Relaxed structures from a DFT study of AlMe3 adsorbed on bare bixbyite In2O3(111)

They can include metastable forms and reference structures, such as a clean host or a free molecule. Learned potentials proposed many of the starting structures, and made any amorphous part.

A slab (AlC3H9In48O72), relaxed in r2SCAN+rVV10 with the first 40 atoms held:
133
Lattice="14.3236 0 0 -7.1618 12.4046 0 0 0 29" pbc="T T F"
O -0.072 6.263 5
O 1.769 9.211 5
O -1.705 9.331 5
O 3.417 6.011 5.369
O -3.668 6.436 5.37
O 0.243 12.359 5.369
O 10.505 0.03 5.508
O 8.788 2.981 5.468
O 1.933 3.287 5.507
O 5.347 3.3 5.468
O 7.343 6.12 5.468
O 9.039 9.083 5.508
In -0.003 8.268 5.784
In 6.966 1.944 5.857
In 9.152 5.06 5.857
In 5.36 5.396 5.857
In -1.804 5.543 5.966
In 3.259 8.071 5.965
In -1.462 11.191 5.966
In 10.611 2.016 6.104
In 3.6 2.203 6.105
In 1.517 5.307 6.093
In 7.268 8.181 6.105
In -3.327 8.433 6.094
In 1.802 11.065 6.093
In 0.326 2.225 6.333
In -5.4 11.005 6.333
In 5.066 11.575 6.333
O 1.904 0.682 6.372
O 12.775 1.308 6.37
O 6.798 10.41 6.373
O 5.116 0.781 6.595
O 11.085 4.04 6.595
O 5.277 7.579 6.595
O -0.346 4.232 6.854
O 3.665 9.989 6.854
O -3.326 10.585 6.854
O 1.596 7.308 7.069
O -1.633 7.364 7.07
O 0.03 10.133 7.069
O 7.213 2.204 7.954
O 5.45 5.049 7.955
O 8.808 5.162 7.953
O 10.522 1.814 8.236
O 3.467 2.387 8.23
O 7.492 8.201 8.231
O 1.924 4.864 8.372
O -3.912 8.297 8.369
O 1.98 11.646 8.366
O 0.287 1.972 8.477
O -5.595 11.136 8.467
O 5.287 11.676 8.469
In 5.601 7.117 8.746
In 2.045 0.826 8.812
In 5.346 1.291 8.754
In 10.532 3.985 8.755
In 6.856 10.213 8.809
In 12.563 1.334 8.896
In -0.008 4.125 8.977
In 7.157 4.141 8.966
In -3.576 10.336 8.972
In 3.581 10.355 8.982
In 1.735 6.912 9.119
In -2.048 7.443 9.12
In 0.309 10.459 9.117
In 8.71 1.152 9.178
In 3.787 4.28 9.188
In 8.975 6.976 9.189
O -0.314 6.275 9.479
O 1.892 9.003 9.486
O -1.565 9.533 9.477
O -1.937 3.376 9.606
O 5.183 9.025 9.562
O -3.258 12.379 9.574
O 6.815 0.06 9.701
O 10.856 5.877 9.712
O 3.8 6.452 9.707
O 5.507 3.118 9.984
O 8.858 3.244 9.971
O 7.098 6.076 9.984
O 1.632 0.916 10.86
O 7.115 10.545 10.867
O 12.643 0.887 10.966
O 0.334 4.035 11.097
O -3.832 10.093 11.092
O 3.554 10.69 11.119
O 9.012 0.725 11.29
O 3.229 4.224 11.348
O 9.209 7.496 11.339
In -0.329 6.045 11.617
O 1.543 6.968 11.573
O -1.906 7.592 11.57
In 2.105 9.113 11.619
In -1.755 9.672 11.611
O 0.372 10.27 11.563
In 7.06 0.097 11.839
In 10.722 6.07 11.844
In 3.697 6.242 11.837
In 5.371 9.549 11.786
In -3.826 12.245 11.843
In -1.548 2.958 11.867
In 1.794 2.732 11.98
In 8.628 9.487 11.971
In 0.024 0.014 12.101
In 10.931 0.191 12.135
In 8.936 2.902 12.068
In 5.162 3.21 12.087
In 7.351 6.324 12.085
O -1.934 4.993 12.447
O 3.823 8.225 12.418
O -1.872 11.595 12.432
O 6.968 2.161 12.479
O 8.965 4.991 12.48
O 5.526 5.29 12.47
O 3.656 1.834 12.573
O 10.872 2.323 12.556
O 6.926 8.315 12.569
O 0.059 1.995 12.93
O -5.461 11.352 12.925
O 5.519 11.358 13.034
H 1.963 11.249 13.741
C 2.668 11.988 14.144
H 9.331 0.559 14.172
Al 4.797 11.462 14.674
H 4.05 8.985 14.874
H 12.362 1.567 15.098
H 2.731 11.727 15.212
C 4.617 9.691 15.49
C 12.568 0.64 15.643
H 5.604 9.24 15.64
H 13.65 0.616 15.811
H 4.135 9.728 16.473
H 12.095 0.732 16.626

A slab (AlC3H9In48O72), relaxed in r2SCAN+rVV10 with the first 40 atoms held:
133
Lattice="14.3236 0 0 -7.1618 12.4046 0 0 0 29" pbc="T T F"
O -0.072 6.263 5
O 1.769 9.211 5
O -1.705 9.331 5
O 3.417 6.011 5.369
O -3.668 6.436 5.37
O 0.243 12.359 5.369
O 10.505 0.03 5.508
O 8.788 2.981 5.468
O 1.933 3.287 5.507
O 5.347 3.3 5.468
O 7.343 6.12 5.468
O 9.039 9.083 5.508
In -0.003 8.268 5.784
In 6.966 1.944 5.857
In 9.152 5.06 5.857
In 5.36 5.396 5.857
In -1.804 5.543 5.966
In 3.259 8.071 5.965
In -1.462 11.191 5.966
In 10.611 2.016 6.104
In 3.6 2.203 6.105
In 1.517 5.307 6.093
In 7.268 8.181 6.105
In -3.327 8.433 6.094
In 1.802 11.065 6.093
In 0.326 2.225 6.333
In -5.4 11.005 6.333
In 5.066 11.575 6.333
O 1.904 0.682 6.372
O 12.775 1.308 6.37
O 6.798 10.41 6.373
O 5.116 0.781 6.595
O 11.085 4.04 6.595
O 5.277 7.579 6.595
O -0.346 4.232 6.854
O 3.665 9.989 6.854
O -3.326 10.585 6.854
O 1.596 7.308 7.069
O -1.633 7.364 7.07
O 0.03 10.133 7.069
O 7.213 2.204 7.954
O 5.45 5.049 7.955
O 8.808 5.162 7.953
O 10.522 1.814 8.236
O 3.467 2.387 8.23
O 7.491 8.201 8.232
O 1.924 4.864 8.372
O -3.912 8.297 8.369
O 1.98 11.646 8.366
O 0.287 1.972 8.477
O -5.595 11.136 8.467
O 5.287 11.676 8.469
In 5.601 7.117 8.746
In 2.044 0.826 8.812
In 5.346 1.291 8.754
In 10.532 3.985 8.755
In 6.856 10.213 8.809
In 12.563 1.334 8.896
In -0.008 4.125 8.977
In 7.156 4.141 8.965
In -3.576 10.336 8.972
In 3.581 10.355 8.982
In 1.734 6.913 9.119
In -2.048 7.444 9.12
In 0.309 10.46 9.117
In 8.71 1.152 9.178
In 3.787 4.28 9.188
In 8.975 6.976 9.189
O -0.314 6.275 9.479
O 1.892 9.004 9.486
O -1.565 9.533 9.477
O -1.937 3.376 9.606
O 5.183 9.025 9.562
O -3.259 12.379 9.574
O 6.815 0.06 9.701
O 10.856 5.877 9.712
O 3.8 6.452 9.707
O 5.507 3.119 9.984
O 8.857 3.244 9.971
O 7.098 6.076 9.984
O 1.631 0.916 10.86
O 7.115 10.545 10.867
O 12.643 0.887 10.966
O 0.334 4.035 11.097
O -3.832 10.094 11.092
O 3.554 10.691 11.12
O 9.012 0.725 11.29
O 3.228 4.224 11.347
O 9.209 7.496 11.339
In -0.329 6.045 11.617
O 1.543 6.969 11.573
O -1.906 7.592 11.57
In 2.105 9.114 11.619
In -1.755 9.672 11.611
O 0.372 10.271 11.563
In 7.06 0.097 11.839
In 10.722 6.07 11.844
In 3.697 6.242 11.836
In 5.371 9.549 11.786
In -3.827 12.246 11.843
In -1.548 2.959 11.867
In 1.793 2.732 11.98
In 8.628 9.487 11.971
In 0.024 0.014 12.103
In 10.931 0.192 12.134
In 8.935 2.903 12.068
In 5.162 3.21 12.087
In 7.351 6.324 12.085
O -1.934 4.994 12.447
O 3.824 8.225 12.417
O -1.873 11.595 12.432
O 6.967 2.161 12.479
O 8.965 4.991 12.48
O 5.525 5.29 12.47
O 3.655 1.834 12.573
O 10.872 2.325 12.554
O 6.926 8.315 12.57
O 0.058 1.995 12.93
O -5.461 11.352 12.925
O 5.518 11.357 13.035
H 1.965 11.255 13.758
C 2.669 12.003 14.147
H 9.331 0.573 14.157
Al 4.793 11.459 14.673
H 3.978 9.004 14.875
H 12.407 1.554 15.115
H 2.734 11.764 15.219
C 4.583 9.686 15.48
H 5.558 9.202 15.599
C 12.586 0.62 15.656
H 13.665 0.571 15.835
H 4.131 9.732 16.476
H 12.105 0.716 16.635

A slab (AlC3H9In48O72), relaxed in r2SCAN+rVV10 with the first 40 atoms held:
133
Lattice="14.3236 0 0 -7.1618 12.4046 0 0 0 29" pbc="T T F"
O -0.072 6.263 5
O 1.769 9.211 5
O -1.705 9.331 5
O 3.417 6.011 5.369
O -3.668 6.436 5.37
O 0.243 12.359 5.369
O 10.505 0.03 5.508
O 8.788 2.981 5.468
O 1.933 3.287 5.507
O 5.347 3.3 5.468
O 7.343 6.12 5.468
O 9.039 9.083 5.508
In -0.003 8.268 5.784
In 6.966 1.944 5.857
In 9.152 5.06 5.857
In 5.36 5.396 5.857
In -1.804 5.543 5.966
In 3.259 8.071 5.965
In -1.462 11.191 5.966
In 10.611 2.016 6.104
In 3.6 2.203 6.105
In 1.517 5.307 6.093
In 7.268 8.181 6.105
In -3.327 8.433 6.094
In 1.802 11.065 6.093
In 0.326 2.225 6.333
In -5.4 11.005 6.333
In 5.066 11.575 6.333
O 1.904 0.682 6.372
O 12.775 1.308 6.37
O 6.798 10.41 6.373
O 5.116 0.781 6.595
O 11.085 4.04 6.595
O 5.277 7.579 6.595
O -0.346 4.232 6.854
O 3.665 9.989 6.854
O -3.326 10.585 6.854
O 1.596 7.308 7.069
O -1.633 7.364 7.07
O 0.03 10.133 7.069
O 7.225 2.21 7.971
O 5.447 5.046 7.976
O 8.779 5.165 7.965
O 3.485 2.385 8.24
O 7.479 8.206 8.246
O 10.519 1.82 8.25
O 1.923 4.857 8.435
O -3.916 8.273 8.372
O 1.982 11.637 8.389
O 0.295 2.01 8.478
O -5.588 11.131 8.477
O 5.298 11.688 8.508
In 2.046 0.827 8.725
In 5.38 1.293 8.731
In 10.48 4.01 8.724
In 12.579 1.369 8.799
In 5.588 7.132 8.763
In 6.867 10.213 8.835
In 7.143 4.139 9.001
In -0.014 4.152 8.97
In -3.581 10.29 8.95
In 3.582 10.335 8.984
In 1.745 6.915 9.123
In -2.05 7.417 9.118
In 0.302 10.448 9.113
In 8.719 1.144 9.199
In 3.812 4.274 9.198
In 8.95 6.976 9.196
O -1.97 3.438 9.531
O 1.878 8.991 9.526
O -1.577 9.516 9.52
O -3.239 12.355 9.507
O -0.306 6.266 9.552
O 5.208 9.049 9.633
O 6.833 0.056 9.729
O 10.837 5.88 9.746
O 3.799 6.436 9.762
O 5.497 3.08 10.048
O 8.853 3.229 10.011
O 7.07 6.076 10.021
O 1.649 0.932 10.79
O 12.781 1.098 10.94
O 7.217 10.572 10.922
O -3.87 10.106 11.12
O 3.511 10.711 11.118
O 0.202 3.949 11.196
O 9.165 7.511 11.334
O 9.049 0.725 11.373
O 3.279 4.135 11.412
O -1.933 7.595 11.64
O 0.369 10.261 11.645
In -3.737 12.238 11.602
In -1.78 3.123 11.679
In -0.341 6.084 11.693
O 1.565 6.925 11.657
In 2.103 9.104 11.66
In -1.74 9.656 11.657
In 7.09 0.064 11.859
In 1.776 2.758 11.867
In 10.674 6.119 11.873
In 3.702 6.254 11.893
In 5.367 9.621 11.878
In 0 0.024 12.04
In 11.06 0.219 12
In 8.658 9.481 12.03
In 8.895 2.905 12.114
In 7.323 6.356 12.119
In 5.161 3.201 12.158
O -1.887 11.615 12.403
O 6.925 2.123 12.543
O -1.981 5.035 12.498
O 8.939 4.998 12.516
O 5.508 5.292 12.537
O 3.837 8.258 12.468
O 10.861 2.284 12.603
O 6.952 8.38 12.662
O 3.451 1.653 12.878
O 5.447 11.516 12.92
O -5.293 11.606 13.059
O 0.71 1.659 13.327
H -4.025 8.313 13.672
Al 2.146 0.782 13.977
H -2.817 10.413 14.442
C -4.143 8.706 14.692
H -5.063 9.298 14.739
H -2.011 8.944 15.02
C -2.929 9.535 15.083
H -4.286 7.837 15.337
C 2.578 0.696 15.866
H 3.577 0.281 16.025
H -3.018 9.894 16.109
H 2.562 1.683 16.335
H 1.871 0.067 16.413
